Relaxed surfaces of GeO2 (Fd-3m)

Miller indices refer to the conventional cell with roughly a = 8.1 Å. A slab's termination, or an adsorbate's site, needn't be the most stable one. Unless it was free, the lattice is the bulk crystal's, which may come from another functional.

A (110) slab (16 Ge and 32 O atoms), relaxed in r2SCAN:
48
Lattice="5.6984 0 0 0 8.0587 0 0 0 25.2967" pbc="T T F"
O 1.423 6.832 6.836
O 2.929 1.407 7.117
O 5.619 1.411 7.115
Ge 1.423 0.542 7.457
Ge 4.274 1.928 8.181
O 4.273 3.793 8.373
O 1.424 4.138 8.433
Ge 1.424 6.2 8.513
O 1.421 7.921 9.041
O 3.025 2.017 9.738
O 5.522 2.017 9.737
Ge 0.007 3.909 9.705
Ge 2.842 3.909 9.705
O 0.108 5.799 9.798
O 2.739 5.8 9.797
O 4.274 3.822 10.977
O 1.425 3.992 11
Ge 4.274 1.916 11.189
Ge 1.424 5.878 11.25
O 1.424 7.791 11.42
O 4.274 8.049 11.367
O 3.011 1.796 12.649
O 5.537 1.796 12.648
O 0.141 5.983 12.649
O 2.708 5.983 12.648
Ge 2.852 7.939 12.648
Ge 5.695 7.939 12.649
O 1.425 7.791 13.877
O 4.274 8.049 13.93
Ge 1.425 5.878 14.046
Ge 4.274 1.916 14.108
O 4.274 3.822 14.32
O 1.424 3.992 14.297
O 0.11 5.8 15.499
O 2.741 5.799 15.498
O 3.026 2.017 15.56
O 5.522 2.017 15.559
Ge 0.007 3.909 15.592
Ge 2.842 3.909 15.592
O 1.428 7.921 16.255
Ge 1.426 6.2 16.784
O 4.275 3.793 16.924
O 1.425 4.138 16.864
Ge 4.273 1.928 17.115
Ge 1.426 0.542 17.84
O 2.929 1.411 18.182
O 5.618 1.407 18.179
O 1.426 6.832 18.46

A (110) slab (16 Ge and 32 O atoms), relaxed in r2SCAN with the first 18 atoms held:
48
Lattice="5.6984 0 0 0 8.0587 0 0 0 25.1452" pbc="T T F"
Ge 0 0 11.224
Ge 2.849 0 11.224
O 3.001 1.908 11.224
O 5.547 1.908 11.224
O 0.152 6.151 11.224
O 2.698 6.151 11.224
O 4.274 0.107 12.497
O 1.425 7.952 12.497
Ge 4.274 2.015 12.648
Ge 1.425 6.044 12.648
O 4.274 3.922 12.8
O 1.425 4.137 12.8
O 3.001 2.122 14.073
O 5.547 2.122 14.073
Ge 0 4.029 14.073
Ge 2.849 4.029 14.073
O 0.152 5.937 14.073
O 2.698 5.937 14.073
Ge 4.274 1.988 6.908
Ge 1.425 6.071 6.908
O 4.274 3.957 7.099
O 1.425 4.102 7.099
O 2.998 2.128 8.384
O 5.55 2.128 8.384
Ge 0 4.029 8.384
Ge 2.849 4.029 8.384
O 0.148 5.931 8.384
O 2.701 5.931 8.384
O 4.274 3.922 9.652
O 1.425 4.137 9.652
Ge 4.274 2.022 9.799
Ge 1.425 6.037 9.799
O 4.274 0.109 9.944
O 1.425 7.95 9.944
O 4.274 3.91 15.329
O 1.425 4.149 15.329
Ge 4.274 1.932 15.459
Ge 1.425 6.127 15.459
O 4.274 0.104 15.744
O 1.425 7.955 15.744
Ge 0 0 17.241
Ge 2.849 0 17.241
O 3.498 1.975 17.191
O 5.05 1.975 17.191
O 0.648 6.083 17.191
O 2.201 6.083 17.191
O 1.425 0.503 18.192
O 4.274 7.556 18.192

A (100) slab (12 Ge and 24 O atoms), relaxed in r2SCAN:
36
Lattice="5.6984 0 0 0 5.6984 0 0 0 24.1877" pbc="T T F"
O 0.2 0 6.883
O 2.649 0 6.883
O 0.194 2.849 7.141
O 2.655 2.849 7.141
Ge 1.425 1.312 7.171
Ge 1.425 4.387 7.171
O 1.425 1.582 9.026
O 1.425 4.116 9.026
Ge 2.855 2.849 9.066
Ge 5.692 2.849 9.066
O 4.274 1.576 9.169
O 4.274 4.122 9.169
O 3.007 2.849 10.979
O 5.541 2.849 10.979
Ge 4.274 1.426 11.088
Ge 4.274 4.272 11.088
O 3.003 0 11.191
O 5.545 0 11.191
O 4.274 1.271 12.997
O 4.274 4.427 12.997
Ge 0.001 0 13.1
Ge 2.848 0 13.1
O 1.425 1.267 13.209
O 1.425 4.431 13.209
O 0.151 0 15.019
O 2.698 0 15.019
Ge 1.425 1.418 15.122
Ge 1.425 4.28 15.122
O 0.158 2.849 15.162
O 2.691 2.849 15.162
O 1.425 1.619 17.047
Ge 2.962 2.849 17.016
Ge 5.586 2.849 17.016
O 1.425 4.08 17.047
O 4.274 1.625 17.304
O 4.274 4.074 17.304

A (311) slab (20 Ge and 40 O atoms), relaxed in r2SCAN with the first 22 atoms held:
60
Lattice="5.6984 0 0 -2.8492 9.4497 0 0 0 26.0489" pbc="T T F"
O 0.152 8.545 10.789
O 2.698 8.545 10.789
Ge 4.274 0.43 11.299
O -0.152 1.764 11.81
O 3.001 1.764 11.81
O 1.425 6.626 11.874
O -1.425 6.534 12.068
Ge 4.274 3.007 12.514
Ge 0 7.732 12.514
Ge 2.849 7.732 12.514
O 1.425 8.929 12.96
O -0.152 4.25 13.218
O 3.001 4.25 13.218
O -1.425 8.837 13.154
Ge -1.425 5.584 13.729
O -0.152 6.918 14.239
O 3.001 6.918 14.239
O 4.274 2.33 14.304
O 1.425 2.239 14.498
Ge 0 3.436 14.944
Ge 2.849 3.436 14.944
Ge -1.425 8.161 14.944
O 1.431 1.357 6.258
O -1.423 5.857 6.967
O 1.426 5.718 7.209
Ge 1.426 2.141 7.672
Ge -0.113 6.835 7.756
Ge 2.962 6.833 7.756
O -1.426 8.046 8.075
O 1.424 7.95 8.26
O 0.147 3.39 8.352
O 2.703 3.391 8.353
Ge 1.424 4.726 8.858
O 0.159 6.029 9.435
O 2.691 6.029 9.435
O 1.425 1.464 9.45
O 4.274 1.383 9.63
Ge 0.002 2.581 10.088
Ge 2.848 2.582 10.087
Ge 1.425 7.303 10.084
O 1.424 3.767 10.527
O 4.274 3.682 10.724
O 4.283 4.63 15.383
O 2.734 0.003 15.536
O 1.427 4.55 15.541
O -2.648 9.395 15.706
Ge 1.419 1.286 16.158
O 2.707 2.571 16.651
O 0.199 2.667 16.731
O -1.26 7.541 16.759
O 1.526 7.358 16.935
Ge 0.199 8.686 17.169
Ge 1.523 3.929 17.319
Ge 2.944 8.643 17.599
O 3.013 4.839 17.818
O 1.545 0.355 17.854
O 4.306 0.164 17.989
Ge 2.037 6.207 18.294
O 0.618 5.087 18.397
O 2.921 7.502 19.061

A (210) slab (24 Ge and 48 O atoms), relaxed in r2SCAN:
72
Lattice="8.0587 0 0 -4.0293 9.0099 0 0 0 24.0984" pbc="T T F"
O 5.169 4.242 5.856
O 2.416 0.485 6.891
O 5.782 0.117 7.13
Ge -1.992 4.627 7.147
O -0.1 4.631 7.3
Ge 4.12 0.493 7.481
O 1.802 6.467 7.959
Ge 2.046 1.816 8.083
O 0.128 1.88 8.088
O 3.832 2.086 8.146
O -1.848 6.245 8.113
Ge 0.081 6.306 8.271
Ge 2.086 8.107 8.642
O 0.063 8.107 8.727
Ge -0.053 3.593 8.918
O 6.12 3.789 8.862
O 1.82 3.511 8.974
O 3.929 8.171 8.973
O 6.123 0.752 9.779
Ge -0.056 0.893 9.79
O 1.836 1.047 9.789
O -0.157 5.33 9.807
Ge -2.055 5.42 9.884
O 4.101 5.454 9.939
O 0.031 2.639 10.552
O 2.087 7.355 10.575
Ge 1.945 2.717 10.715
Ge 3.952 7.209 10.691
O 3.848 2.764 10.848
O -2.196 7.074 10.798
O 3.85 8.954 11.426
Ge 1.911 8.974 11.502
O 2.048 4.367 11.649
Ge 3.967 4.51 11.616
O 5.861 4.66 11.611
O 4.047 0.046 11.725
O 2.048 1.94 12.449
O 4.047 6.261 12.373
O 5.861 1.647 12.487
Ge 3.967 1.797 12.482
Ge -2.119 6.343 12.597
O -0.179 6.363 12.672
O 3.848 3.543 13.251
O 1.833 8.243 13.3
Ge 1.945 3.59 13.384
Ge -0.078 8.108 13.408
O 0.031 3.668 13.546
O -1.942 7.962 13.523
O 4.101 0.853 14.159
Ge 6.004 0.887 14.214
O -0.157 0.977 14.291
O 1.836 5.26 14.309
Ge -0.056 5.414 14.308
O -1.935 5.555 14.319
O 1.82 2.795 15.124
O -0.1 7.146 15.126
O 6.12 2.518 15.237
Ge -0.053 2.714 15.18
O 4.092 7.21 15.371
Ge -1.943 7.21 15.456
Ge 0.081 0.001 15.827
O 6.211 0.062 15.985
O 3.832 4.221 15.952
O 0.128 4.427 16.011
Ge 2.046 4.491 16.015
O -2.227 8.85 16.14
Ge 4.12 5.814 16.617
O -0.1 1.676 16.799
Ge 6.067 1.68 16.951
O -2.276 6.19 16.968
O 2.416 5.822 17.207
O 5.169 2.065 18.242
